Relaxed crystal structures

GaSb (F-43m), relaxed in LDA:
{"group": "F-43m", "cell": {"a": 6.049}, "sites": [["Ga", "4a", 0, 0, 0], ["Sb", "4c", 0.25, 0.25, 0.25]]}

Y5Sb3 (P63/mcm), no spin, relaxed in r2SCAN+rVV10:
{"group": "P6_3/mcm", "cell": {"a": 8.948, "c": 6.303}, "sites": [["Y", "6g", 0.2486, 0, 0.25], ["Y", "4d", "1/3", "2/3", 0], ["Sb", "6g", 0.6123, 0, 0.25]]}

Y3Sc2Sb3 (P63/mcm), no spin, relaxed in r2SCAN+rVV10:
{"group": "P6_3/mcm", "cell": {"a": 8.749, "c": 6.101}, "sites": [["Y", "6g", 0.2482, 0, 0.25], ["Sc", "4d", "1/3", "2/3", 0], ["Sb", "6g", 0.6061, 0, 0.25]]}

HoZrSb (I4/mmm), relaxed in r2SCAN+rVV10:
{"group": "I4/mmm", "cell": {"a": 4.24, "c": 16.494}, "sites": [["Ho", "4e", 0, 0, 0.1766], ["Zr", "4c", 0, 0.5, 0], ["Sb", "4e", 0, 0, 0.366]]}

HoSb (Fm-3m), no spin, relaxed in r2SCAN+rVV10:
{"group": "Fm-3m", "cell": {"a": 6.131}, "sites": [["Ho", "4a", 0, 0, 0], ["Sb", "4b", 0.5, 0.5, 0.5]]}

HoTe (Fm-3m), no spin, relaxed in r2SCAN+rVV10:
{"group": "Fm-3m", "cell": {"a": 6.078}, "sites": [["Ho", "4a", 0, 0, 0], ["Te", "4b", 0.5, 0.5, 0.5]]}
